Relaxed surfaces of CsTb7Cu12Ni4As2Si14 (P4/mmm)

Miller indices refer to the conventional cell with roughly a = 4.0 Å, c = 41.7 Å. A slab's termination, or an adsorbate's site, needn't be the most stable one. Unless it was free, the lattice is the bulk crystal's, which may come from another functional.

A (001) slab (4 As, 2 Cs, 24 Cu, 8 Ni, 28 Si and 14 Tb atoms), relaxed in r2SCAN:
80
Lattice="5.6138 0 0 0 5.6138 0 0 0 57.9986" pbc="T T F"
Cs 0 0 8.476
As 2.807 0 10.53
As 0 2.807 10.53
Cu 1.399 1.399 11.919
Cu 4.215 1.399 11.919
Cu 1.399 4.215 11.919
Cu 4.215 4.215 11.919
Si 0 0 13.225
Si 2.807 2.807 13.201
Tb 2.807 0 14.321
Tb 0 2.807 14.321
Si 2.807 2.807 15.549
Si 0 0 15.562
Cu 1.405 1.405 16.86
Cu 4.208 1.405 16.86
Cu 1.405 4.208 16.86
Cu 4.208 4.208 16.86
Si 2.807 0 18.159
Si 0 2.807 18.159
Tb 0 0 19.327
Tb 2.807 2.807 19.331
Si 2.807 0 20.509
Si 0 2.807 20.509
Cu 1.403 1.403 21.8
Cu 4.21 1.403 21.8
Cu 1.403 4.21 21.8
Cu 4.21 4.21 21.8
Si 0 0 23.103
Si 2.807 2.807 23.103
Tb 2.807 0 24.255
Tb 0 2.807 24.255
Si 0 0 25.492
Si 2.807 2.807 25.492
Ni 1.404 1.404 26.631
Ni 4.21 1.404 26.631
Ni 1.404 4.21 26.631
Ni 4.21 4.21 26.631
Si 2.807 0 27.785
Si 0 2.807 27.785
Tb 0 0 28.999
Tb 2.807 2.807 28.999
Si 2.807 0 30.214
Si 0 2.807 30.214
Ni 1.403 1.403 31.368
Ni 4.21 1.403 31.368
Ni 1.403 4.21 31.368
Ni 4.21 4.21 31.368
Si 0 0 32.506
Si 2.807 2.807 32.506
Tb 2.807 0 33.743
Tb 0 2.807 33.743
Si 0 0 34.896
Si 2.807 2.807 34.896
Cu 1.404 1.404 36.199
Cu 4.21 1.404 36.199
Cu 1.404 4.21 36.199
Cu 4.21 4.21 36.199
Si 2.807 0 37.489
Si 0 2.807 37.489
Tb 0 0 38.667
Tb 2.807 2.807 38.671
Si 2.807 0 39.84
Si 0 2.807 39.84
Cu 1.402 1.402 41.139
Cu 4.212 1.402 41.139
Cu 1.402 4.212 41.139
Cu 4.212 4.212 41.139
Si 0 0 42.449
Si 2.807 2.807 42.437
Tb 2.807 0 43.678
Tb 0 2.807 43.678
Si 0 0 44.797
Si 2.807 2.807 44.774
Cu 1.408 1.408 46.08
Cu 4.205 1.408 46.08
Cu 1.408 4.205 46.08
Cu 4.205 4.205 46.08
As 2.807 0 47.469
As 0 2.807 47.469
Cs 2.807 2.807 49.523

A (101) slab (6 As, 3 Cs, 36 Cu, 12 Ni, 42 Si and 21 Tb atoms), relaxed in r2SCAN with the first 50 atoms held:
120
Lattice="3.9696 0 0 0 41.8075 0 0 0 29.6298" pbc="T T F"
Tb 1.985 5.541 12.498
Si 0 26.207 12.476
Cu 1.985 27.502 12.599
Cu 0 8.071 12.74
Tb 0 29.962 12.834
Si 1.985 9.365 12.863
Si 1.985 11.703 13.086
Cu 1.985 32.418 13.068
Cu 0 12.986 13.208
Si 0 33.713 13.192
Tb 1.985 15.429 13.441
Si 0 36.043 13.414
Cu 1.985 37.33 13.537
Ni 0 17.792 13.667
Si 1.985 18.942 13.776
Cs 0 41.054 13.892
Si 1.985 21.358 14.007
Ni 0 22.507 14.117
Cu 1.985 2.97 14.247
Tb 1.985 24.871 14.342
Si 0 4.257 14.37
Si 0 6.587 14.592
Cu 0 27.314 14.575
Cu 1.985 7.882 14.715
Si 1.985 28.597 14.697
Tb 0 10.338 14.95
Si 1.985 30.935 14.92
Cu 0 32.229 15.044
Cu 1.985 12.798 15.184
Si 0 14.093 15.308
Tb 1.985 34.759 15.285
Si 0 16.472 15.535
Cu 0 37.141 15.512
Ni 1.985 17.604 15.643
As 1.985 38.498 15.642
Tb 0 19.961 15.868
As 1.985 1.425 16.093
Ni 1.985 22.319 16.092
Cu 0 2.782 16.223
Si 0 23.451 16.2
Tb 1.985 5.164 16.45
Si 0 25.83 16.427
Cu 1.985 27.125 16.551
Cu 0 7.694 16.691
Si 1.985 8.988 16.815
Tb 0 29.585 16.785
Si 1.985 11.326 17.038
Cu 1.985 32.041 17.02
Si 0 33.336 17.143
Cu 0 12.609 17.16
As 1.985 3.257 7.528
Cu 0 3.781 8.424
Tb 1.985 6.076 8.622
Si 1.985 9.751 8.763
Cu 0 8.578 8.908
Si 1.985 12.109 8.994
Cs 0 0.21 9.375
Cu 0 13.247 9.354
Tb 1.985 15.92 9.596
Si 1.985 19.254 9.694
Ni 0 18.231 9.936
Si 1.985 21.828 9.942
Cu 1.985 3.445 10.15
Ni 0 22.789 10.372
Si 0 4.71 10.48
Tb 1.985 25.132 10.489
Si 0 7.036 10.613
Si 1.985 28.979 10.631
Cu 1.985 8.321 10.765
Cu 0 27.783 10.776
As 1.985 38.087 10.832
Si 1.985 31.346 10.851
Tb 0 10.728 11.005
Cu 1.985 13.157 11.209
Cu 0 32.493 11.228
Si 0 14.471 11.308
Tb 1.985 35.119 11.415
Si 0 16.827 11.64
Ni 1.985 18.007 11.678
Cu 0 37.496 11.704
Tb 0 20.345 11.867
As 1.985 1.861 12
Ni 1.985 22.675 12.125
Cu 0 3.183 12.265
Si 0 23.839 12.312
Tb 1.985 15.056 17.416
Si 0 35.67 17.423
Cu 1.985 36.944 17.509
Ni 0 17.404 17.633
Si 1.985 18.577 17.693
Si 1.985 20.968 17.916
Cu 1.985 2.818 17.996
Ni 0 22.131 18.08
Cs 0 40.524 18.118
Tb 1.985 24.464 18.315
Si 0 3.947 18.439
Cu 1.985 7.444 18.512
Cu 0 26.878 18.547
Si 0 6.288 18.664
Si 1.985 28.172 18.667
Tb 0 9.972 18.779
Si 1.985 30.509 18.849
Cu 0 31.808 18.945
Cu 1.985 12.5 19.02
Tb 1.985 34.235 19.238
Si 0 13.635 19.395
Ni 1.985 17.137 19.361
Si 0 16.081 19.583
Tb 0 19.6 19.726
Cu 0 36.549 19.687
As 1.985 37.899 19.723
Ni 1.985 22.046 19.834
Si 0 23.035 20.256
Cu 1.985 26.65 20.39
Si 0 25.464 20.547
Tb 0 29.212 20.632
Cu 1.985 31.599 20.852
Si 0 32.661 21.217
Cu 1.985 36.16 21.326
Si 0 34.972 21.528

A (101) slab (10 As, 5 Cs, 60 Cu, 20 Ni, 70 Si and 35 Tb atoms), relaxed in r2SCAN with the first 50 atoms held:
200
Lattice="3.9696 0 0 0 41.8075 0 0 0 37.5331" pbc="T T F"
Tb 1.985 5.164 16.45
Si 0 25.83 16.427
Cu 1.985 27.125 16.551
Cu 0 7.694 16.691
Si 1.985 8.988 16.815
Tb 0 29.585 16.785
Si 1.985 11.326 17.038
Cu 1.985 32.041 17.02
Si 0 33.336 17.143
Cu 0 12.609 17.16
Tb 1.985 15.052 17.393
Si 0 35.666 17.365
Cu 1.985 36.953 17.488
Ni 0 17.416 17.618
Si 1.985 18.565 17.728
Cs 0 40.677 17.843
Si 1.985 20.981 17.959
Ni 0 22.13 18.068
Cu 1.985 2.593 18.199
Si 0 3.88 18.321
Tb 1.985 24.494 18.294
Si 0 6.21 18.543
Cu 0 26.937 18.527
Si 1.985 28.22 18.649
Cu 1.985 7.505 18.667
Tb 0 9.961 18.901
Si 1.985 30.558 18.872
Cu 0 31.852 18.995
Cu 1.985 12.421 19.136
Tb 1.985 34.382 19.237
Si 0 13.716 19.259
Si 0 16.095 19.486
Cu 0 36.764 19.464
Ni 1.985 17.227 19.594
As 1.985 38.122 19.593
Tb 0 19.585 19.819
As 1.985 1.048 20.045
Ni 1.985 21.942 20.044
Cu 0 2.405 20.174
Si 0 23.074 20.152
Tb 1.985 4.788 20.402
Si 0 25.453 20.379
Cu 1.985 26.748 20.502
Cu 0 7.317 20.643
Tb 0 29.208 20.737
Si 1.985 8.611 20.766
Si 1.985 10.949 20.989
Cu 1.985 31.664 20.971
Cu 0 12.232 21.112
Si 0 32.959 21.095
As 1.985 3.378 7.51
Cu 0 3.935 8.385
Tb 1.985 6.195 8.631
Si 1.985 9.798 8.762
Cu 0 8.636 8.922
Si 1.985 12.161 8.985
Cs 0 0.418 9.177
Cu 0 13.297 9.348
Tb 1.985 15.967 9.599
Si 1.985 19.276 9.71
Ni 0 18.248 9.956
Si 1.985 21.822 9.955
Cu 1.985 3.545 10.122
Ni 0 22.786 10.391
Si 0 4.796 10.476
Tb 1.985 25.089 10.475
Si 0 7.115 10.647
Si 1.985 28.982 10.598
Cu 0 27.79 10.741
Cu 1.985 8.397 10.778
Si 1.985 31.345 10.827
As 1.985 38.004 10.832
Tb 0 10.778 11.002
Cu 1.985 13.198 11.198
Cu 0 32.475 11.196
Si 0 14.508 11.305
Tb 1.985 35.031 11.405
Si 0 16.856 11.67
Ni 1.985 18.026 11.695
Cu 0 37.371 11.684
As 1.985 1.889 11.914
Tb 0 20.351 11.897
Ni 1.985 22.672 12.142
Cu 0 3.227 12.225
Si 0 23.831 12.336
Si 0 26.209 12.42
Tb 1.985 5.617 12.512
Cu 1.985 27.52 12.56
Cu 0 8.131 12.794
Tb 0 29.952 12.824
Si 1.985 9.422 12.877
Si 1.985 11.753 13.081
Cu 1.985 32.368 13.057
Cu 0 13.029 13.192
Si 0 33.667 13.163
Cu 1.985 37.3 13.393
Tb 1.985 15.433 13.451
Si 0 35.977 13.475
Cs 0 40.972 13.566
Ni 0 17.815 13.706
Si 1.985 18.951 13.802
Si 1.985 21.359 14.033
Cu 1.985 2.954 14.131
Ni 0 22.494 14.148
Si 0 4.259 14.354
Tb 1.985 24.885 14.352
Si 0 6.595 14.602
Cu 0 27.304 14.557
Cu 1.985 7.908 14.711
Si 1.985 28.587 14.68
Si 1.985 30.924 14.913
Tb 0 10.377 14.97
Cu 0 32.212 15.057
Cu 1.985 12.809 15.192
Si 0 14.101 15.309
Tb 1.985 34.74 15.294
Si 0 16.475 15.549
Cu 0 37.122 15.515
As 1.985 38.454 15.536
Ni 1.985 17.604 15.657
Tb 0 19.964 15.888
As 1.985 1.437 16.039
Ni 1.985 22.323 16.11
Cu 0 2.787 16.199
Si 0 23.453 16.214
Tb 1.985 14.672 21.333
Si 0 35.3 21.35
Cu 1.985 36.595 21.488
Ni 0 17.041 21.561
Si 1.985 18.184 21.664
Si 1.985 20.601 21.893
Cs 0 40.316 21.911
Ni 0 21.741 22.003
Cu 1.985 2.192 22.213
Tb 1.985 24.107 22.23
Si 0 3.49 22.314
Si 0 5.839 22.485
Cu 0 26.539 22.476
Cu 1.985 7.152 22.612
Si 1.985 27.818 22.594
Tb 0 9.624 22.841
Si 1.985 30.159 22.812
Cu 0 31.447 22.924
Cu 1.985 12.061 23.083
Si 0 13.35 23.208
Tb 1.985 33.986 23.221
Si 0 15.711 23.422
Ni 1.985 16.84 23.516
Cu 0 36.329 23.505
Tb 0 19.202 23.733
As 1.985 37.69 23.654
Ni 1.985 21.56 23.969
Si 0 22.683 24.084
As 1.985 0.729 24.157
Cu 0 2.135 24.331
Si 0 25.039 24.32
Tb 1.985 4.559 24.368
Cu 1.985 26.323 24.434
Cu 0 6.991 24.549
Si 1.985 8.292 24.7
Tb 0 28.757 24.664
Cu 1.985 31.21 24.914
Si 1.985 10.625 24.969
Si 0 32.506 25.046
Cu 0 11.924 25.099
Tb 1.985 14.329 25.313
Si 0 34.832 25.369
Ni 0 16.657 25.515
Cu 1.985 36.101 25.483
Si 1.985 17.824 25.56
Si 1.985 20.203 25.786
Cu 1.985 2.237 25.991
Ni 0 21.358 25.963
Cs 0 39.727 26.106
Tb 1.985 23.677 26.204
Si 0 3.373 26.422
Cu 1.985 6.828 26.452
Cu 0 26.064 26.451
Si 0 5.704 26.616
Si 1.985 27.354 26.56
Tb 0 9.221 26.689
Si 1.985 29.688 26.742
Cu 0 30.982 26.848
Cu 1.985 11.797 26.945
Tb 1.985 33.388 27.162
Si 0 12.935 27.326
Ni 1.985 16.422 27.255
Si 0 15.372 27.491
Tb 0 18.83 27.622
Cu 0 35.717 27.635
Ni 1.985 21.253 27.719
As 1.985 37.077 27.677
Si 0 22.237 28.151
Cu 1.985 25.843 28.291
Si 0 24.659 28.452
Tb 0 28.396 28.533
Cu 1.985 30.75 28.758
Si 0 31.807 29.136
Cu 1.985 35.305 29.253
Si 0 34.116 29.449

A (117) slab (10 As, 5 Cs, 60 Cu, 20 Ni, 70 Si and 35 Tb atoms), relaxed in r2SCAN with the first 74 atoms held:
200
Lattice="5.6138 0 0 2.8069 46.0236 0 0 0 29.5679" pbc="T T F"
Cu 1.403 2.452 12.412
Cu 4.21 2.452 12.412
Tb 2.807 32.088 12.435
Cs 2.807 38.834 12.516
Cu 4.21 29.191 12.619
Cu 7.017 29.191 12.619
Tb 2.807 45.579 12.596
Si 2.807 6.351 12.7
Si 5.614 19.591 12.743
Tb 2.807 26.362 12.835
Cu 4.21 42.815 12.843
Cu 7.017 42.815 12.843
Si 5.614 33.084 12.905
Cu 4.21 23.528 13.05
Cu 7.017 23.528 13.05
Si 2.807 0.676 13.125
Si 5.614 14.125 13.267
Tb 2.807 20.709 13.271
Si 5.614 27.417 13.333
Ni 1.403 17.963 13.527
Ni 4.21 17.963 13.527
As 5.614 40.984 13.531
Si 5.614 8.694 13.806
Tb 2.807 15.223 13.785
Si 5.614 21.752 13.763
Ni 1.403 12.482 14.043
Ni 4.21 12.482 14.043
As 2.807 35.485 14.039
Si 5.614 3.029 14.236
Tb 2.807 9.736 14.298
Si 5.614 16.32 14.303
Si 2.807 29.769 14.444
Cu 1.403 6.918 14.52
Cu 4.21 6.918 14.52
Tb 2.807 4.084 14.734
Cu 4.21 33.653 14.726
Cu 7.017 33.653 14.726
Si 2.807 43.385 14.664
Si 5.614 10.855 14.827
Si 2.807 24.094 14.869
Cu 1.403 1.254 14.95
Cu 4.21 1.254 14.95
Tb 5.614 30.89 14.973
Cs 5.614 37.635 15.054
Tb 5.614 44.381 15.134
Si 5.614 5.153 15.239
Cu 4.21 27.993 15.158
Cu 7.017 27.993 15.158
Si 2.807 18.392 15.281
Tb 5.614 25.163 15.374
Si 2.807 31.885 15.443
Cu 4.21 41.617 15.382
Cu 7.017 41.617 15.382
Cu 1.403 22.329 15.588
Cu 4.21 22.329 15.588
Si 2.807 45.502 15.664
Si 2.807 12.927 15.805
Tb 5.614 19.511 15.809
Si 2.807 26.218 15.872
Ni 1.403 16.765 16.065
Ni 4.21 16.765 16.065
As 2.807 39.785 16.069
Si 2.807 7.495 16.344
Tb 5.614 14.024 16.323
Si 2.807 20.553 16.301
Ni 1.403 11.284 16.581
Ni 4.21 11.284 16.581
As 5.614 34.287 16.577
Si 2.807 1.83 16.774
Tb 5.614 8.538 16.837
Si 2.807 15.122 16.841
Si 5.614 28.571 16.982
Cu 1.403 5.719 17.058
Cu 4.21 5.719 17.058
As 2.807 34.344 8.078
Si 5.614 16.51 8.246
Si 5.614 11.089 8.617
Ni 1.374 20.241 8.623
Ni 4.24 20.242 8.623
Tb 2.807 17.619 8.765
Si 5.614 5.431 9.063
Ni 1.301 14.917 9.138
Ni 4.312 14.917 9.138
Tb 2.807 12.171 9.244
Si 5.614 18.646 9.276
Si 2.807 32.114 9.251
Si 2.807 45.839 9.388
Cu 4.241 35.694 9.541
Cu 6.986 35.695 9.541
Cu 1.308 9.404 9.551
Cu 4.306 9.404 9.55
Tb 2.807 6.467 9.738
Si 5.614 13.166 9.729
Si 2.807 26.516 9.682
Cs 5.614 40.431 9.658
Tb 5.614 33.156 9.883
Cu 1.298 3.748 10.018
Cu 4.315 3.748 10.018
Si 5.614 7.523 10.041
Tb 2.807 0.824 10.149
Cu 4.181 30.448 10.122
Cu 7.046 30.448 10.122
Si 2.807 20.759 10.224
Tb 5.614 27.553 10.371
Cu 4.088 44.16 10.403
Cu 7.14 44.16 10.402
Si 5.614 1.853 10.507
Si 2.807 34.13 10.548
Cu 4.122 24.812 10.587
Cu 7.106 24.811 10.587
Si 2.807 15.294 10.738
Tb 5.614 21.859 10.702
Si 2.807 28.61 10.683
As 2.807 42.214 10.914
Ni 1.416 19.127 11.05
Ni 4.198 19.127 11.05
Si 2.807 22.951 11.136
As 5.614 36.754 11.074
Si 2.807 9.876 11.24
Tb 5.614 16.417 11.304
Ni 1.392 13.662 11.5
Ni 4.222 13.662 11.5
Si 2.807 4.221 11.686
Tb 5.614 10.974 11.826
Si 2.807 17.479 11.778
Si 5.614 30.945 11.889
Cu 1.375 8.115 11.957
Cu 4.239 8.114 11.957
Si 5.614 44.582 12.098
Cu 4.274 34.907 12.166
Cu 6.953 34.908 12.166
Tb 5.614 5.354 12.273
Si 2.807 12.045 12.278
Si 5.614 25.286 12.287
Tb 5.614 2.812 17.202
Si 5.614 42.174 17.201
Cu 4.193 32.452 17.3
Cu 7.034 32.452 17.299
Si 2.807 9.666 17.358
Si 5.614 22.862 17.43
Tb 2.807 29.595 17.429
Cu 1.372 0.054 17.514
Cu 4.241 0.054 17.514
Cs 2.807 36.394 17.632
Tb 2.807 43.159 17.594
Cu 4.189 26.784 17.711
Cu 7.039 26.784 17.711
Si 2.807 3.956 17.799
Si 5.614 17.159 17.819
Tb 2.807 23.873 17.846
Cu 4.278 40.349 17.937
Cu 6.949 40.35 17.937
Si 5.614 30.68 17.996
Cu 1.439 21.111 18.168
Cu 4.174 21.112 18.168
Si 5.614 44.322 18.199
Tb 2.807 18.287 18.251
Si 5.614 11.786 18.362
Si 5.614 25.012 18.427
Ni 1.414 15.536 18.635
Ni 4.2 15.536 18.635
Tb 2.807 12.806 18.844
Si 5.613 19.344 18.874
Si 5.614 6.319 18.996
Ni 1.313 10.047 18.964
Ni 4.301 10.047 18.964
As 5.614 38.509 19.038
As 2.807 33.069 19.223
Tb 2.807 7.371 19.326
Si 5.614 13.931 19.334
Si 5.614 0.645 19.442
Cu 1.303 4.434 19.472
Cu 4.311 4.433 19.472
Si 2.807 41.145 19.538
Si 2.807 27.375 19.615
Tb 2.807 1.702 19.73
Cu 4.07 31.091 19.66
Cu 7.158 31.091 19.66
Si 5.614 8.482 19.874
Tb 5.614 28.417 19.95
Cu 4.178 44.819 19.961
Cu 7.049 44.819 19.961
Si 2.807 21.688 20.105
Cu 4.104 25.475 20.099
Cu 7.124 25.475 20.099
Si 2.807 16.153 20.244
Tb 5.614 42.115 20.211
Si 5.614 2.748 20.407
Tb 5.614 22.759 20.379
Cs 5.613 34.825 20.481
Cu 1.496 19.797 20.587
Cu 4.118 19.797 20.587
Cu 4.237 39.581 20.559
Cu 6.99 39.581 20.559
Si 2.807 29.423 20.704
Tb 5.614 17.088 20.8
Si 2.807 43.158 20.828
Si 2.807 23.795 21.059
Si 2.807 18.08 21.516
As 2.807 40.939 22.014

A (101) slab (6 As, 3 Cs, 36 Cu, 12 Ni, 42 Si and 21 Tb atoms), relaxed in r2SCAN with the first 43 atoms held:
120
Lattice="3.9696 0 0 0 41.8075 0 0 0 28.0101" pbc="T T F"
Ni 1.985 17.981 11.917
As 1.985 38.875 11.916
Tb 0 20.338 12.142
As 1.985 1.801 12.367
Ni 1.985 22.696 12.366
Cu 0 3.158 12.497
Si 0 23.828 12.474
Tb 1.985 5.541 12.724
Si 0 26.207 12.701
Cu 1.985 27.502 12.825
Cu 0 8.071 12.965
Si 1.985 9.365 13.089
Tb 0 29.962 13.06
Si 1.985 11.703 13.312
Cu 1.985 32.418 13.294
Cu 0 12.986 13.434
Si 0 33.713 13.417
Si 0 36.043 13.64
Tb 1.985 15.429 13.667
Cu 1.985 37.33 13.762
Ni 0 17.792 13.893
Si 1.985 18.942 14.002
Cs 0 41.054 14.117
Si 1.985 21.358 14.233
Ni 0 22.507 14.342
Cu 1.985 2.97 14.473
Si 0 4.257 14.595
Tb 1.985 24.871 14.568
Si 0 6.587 14.818
Cu 0 27.314 14.801
Cu 1.985 7.882 14.941
Si 1.985 28.597 14.923
Si 1.985 30.935 15.146
Tb 0 10.338 15.175
Cu 0 32.229 15.27
Cu 1.985 12.798 15.41
Si 0 14.093 15.534
Tb 1.985 34.759 15.511
Cu 0 37.141 15.738
Si 0 16.472 15.76
Ni 1.985 17.604 15.868
As 1.985 38.498 15.868
Tb 0 19.961 16.093
As 1.985 3.136 7.849
Tb 0 20.959 8.364
Si 0 24.214 8.428
Si 0 26.643 8.589
Cu 0 3.689 8.709
Ni 1.985 23.155 8.68
Tb 1.985 5.992 8.878
Si 1.985 9.737 8.995
Cu 1.985 27.775 8.972
Cu 0 8.56 9.141
Si 1.985 12.098 9.218
Tb 0 30.33 9.222
Si 0 33.938 9.326
Cu 1.985 32.789 9.468
Cu 0 13.237 9.586
Si 0 36.275 9.558
Cs 0 0.008 9.793
Tb 1.985 15.905 9.841
Si 1.985 19.224 9.812
Cu 1.985 37.414 10.031
Ni 0 18.243 10.131
Si 1.985 21.684 10.346
Ni 0 22.885 10.394
Cu 1.985 3.368 10.475
Tb 1.985 25.233 10.608
Si 0 4.677 10.728
Si 0 7.009 10.84
Cu 0 27.649 10.823
Si 1.985 28.948 10.95
Cu 1.985 8.3 10.991
Tb 0 10.722 11.228
Si 1.985 31.284 11.195
Cu 0 32.584 11.345
Cu 1.985 13.152 11.431
Si 0 14.47 11.538
Tb 1.985 35.026 11.566
Cu 0 37.465 11.678
Si 0 16.834 11.847
Ni 1.985 22.322 16.317
As 1.985 1.474 16.428
Si 0 23.49 16.359
Cu 0 2.872 16.605
Tb 1.985 5.276 16.677
Si 0 25.84 16.7
Cu 1.985 27.15 16.802
Cu 0 7.711 16.889
Si 1.985 9.003 17.03
Tb 0 29.577 17.003
Cu 1.985 31.998 17.244
Si 1.985 11.327 17.267
Cu 0 12.599 17.36
Si 0 33.291 17.395
Si 0 35.622 17.509
Tb 1.985 14.997 17.626
Ni 0 17.429 17.846
Cu 1.985 36.932 17.76
Si 1.985 18.628 17.953
Ni 0 22.093 18.056
Cu 1.985 2.933 18.289
Si 1.985 21.08 18.295
Tb 1.985 24.395 18.412
Cs 0 40.286 18.465
Si 0 4.06 18.734
Cu 0 27.062 18.656
Cu 1.985 7.522 18.773
Si 0 6.394 18.928
Tb 0 9.955 19.02
Si 1.985 28.204 19.014
Cu 0 31.741 19.093
Si 1.985 30.562 19.24
Cu 1.985 12.44 19.258
Tb 1.985 34.306 19.36
Ni 1.985 16.979 19.458
Cu 0 36.605 19.53
Si 0 13.56 19.602
Si 0 15.964 19.695
As 1.985 37.168 20.383

A (100) slab (6 As, 3 Cs, 36 Cu, 12 Ni, 42 Si and 21 Tb atoms), relaxed in r2SCAN with the first 40 atoms held:
120
Lattice="3.9696 0 0 0 41.6186 0 0 0 26.3039" pbc="T T F"
Cs 0 0 12.16
Cu 1.985 3.741 12.16
Si 0 5.033 12.16
Si 0 7.374 12.16
Cu 1.985 8.675 12.16
Tb 0 11.142 12.16
Cu 1.985 13.613 12.16
Si 0 14.914 12.16
Si 0 17.304 12.16
Ni 1.985 18.441 12.16
Tb 0 20.809 12.16
Ni 1.985 23.177 12.16
Si 0 24.314 12.16
Si 0 26.704 12.16
Cu 1.985 28.006 12.16
Tb 0 30.477 12.16
Cu 1.985 32.943 12.16
Si 0 34.245 12.16
Si 0 36.585 12.16
Cu 1.985 37.878 12.16
As 1.985 2.378 14.144
Cu 0 3.741 14.144
Tb 1.985 6.134 14.144
Cu 0 8.675 14.144
Si 1.985 9.975 14.144
Si 1.985 12.324 14.144
Cu 0 13.613 14.144
Tb 1.985 16.067 14.144
Ni 0 18.441 14.144
Si 1.985 19.596 14.144
Si 1.985 22.023 14.144
Ni 0 23.177 14.144
Tb 1.985 25.552 14.144
Cu 0 28.006 14.144
Si 1.985 29.294 14.144
Si 1.985 31.643 14.144
Cu 0 32.943 14.144
Tb 1.985 35.484 14.144
Cu 0 37.878 14.144
As 1.985 39.241 14.144
Si 0 5.247 8.035
Si 0 7.589 8.043
Si 0 14.879 8.027
Si 0 26.74 8.027
Si 0 34.03 8.043
Si 0 36.372 8.035
Cs 0 0 8.145
Si 0 17.325 8.084
Si 0 24.293 8.084
Cu 1.985 8.699 8.309
Tb 0 11.143 8.302
Cu 1.985 13.711 8.294
Tb 0 20.809 8.282
Cu 1.985 27.907 8.294
Tb 0 30.476 8.302
Cu 1.985 32.92 8.309
Cu 1.985 4.074 8.372
Ni 1.985 18.351 8.409
Ni 1.985 23.268 8.409
Cu 1.985 37.545 8.372
Cu 0 3.851 10.032
Cu 0 37.768 10.032
As 1.985 2.429 10.081
As 1.985 39.19 10.081
Tb 1.985 6.259 10.186
Cu 0 8.704 10.206
Si 1.985 10.01 10.184
Si 1.985 12.359 10.153
Cu 0 13.662 10.153
Tb 1.985 16.09 10.151
Ni 0 18.436 10.161
Si 1.985 19.609 10.214
Si 1.985 22.01 10.214
Ni 0 23.182 10.161
Tb 1.985 25.529 10.151
Cu 0 27.956 10.153
Si 1.985 29.26 10.153
Si 1.985 31.608 10.184
Cu 0 32.915 10.206
Tb 1.985 35.36 10.186
Si 0 5.075 16.046
Si 0 36.543 16.046
Cu 1.985 8.714 16.129
Tb 0 11.148 16.124
Si 0 17.286 16.07
Ni 1.985 18.465 16.144
Ni 1.985 23.154 16.144
Si 0 24.333 16.07
Tb 0 30.471 16.124
Cu 1.985 32.905 16.129
Cu 1.985 3.733 16.18
Si 0 7.407 16.158
Cu 1.985 13.591 16.153
Si 0 14.91 16.178
Tb 0 20.809 16.177
Si 0 26.709 16.178
Cu 1.985 28.027 16.153
Si 0 34.212 16.158
Cu 1.985 37.885 16.18
Cs 0 0 16.875
Cu 0 3.866 17.937
Ni 0 18.522 17.899
Ni 0 23.097 17.899
Cu 0 37.753 17.937
Tb 1.985 6.207 18.017
Cu 0 8.79 17.993
Cu 0 13.495 18.001
Tb 1.985 16.192 18.018
Tb 1.985 25.427 18.018
Cu 0 28.124 18.001
Cu 0 32.828 17.993
Tb 1.985 35.412 18.017
Si 1.985 19.519 18.238
Si 1.985 22.099 18.238
Si 1.985 9.954 18.25
Si 1.985 12.323 18.25
Si 1.985 29.296 18.25
Si 1.985 31.664 18.25
As 1.985 3.304 18.793
As 1.985 38.315 18.793
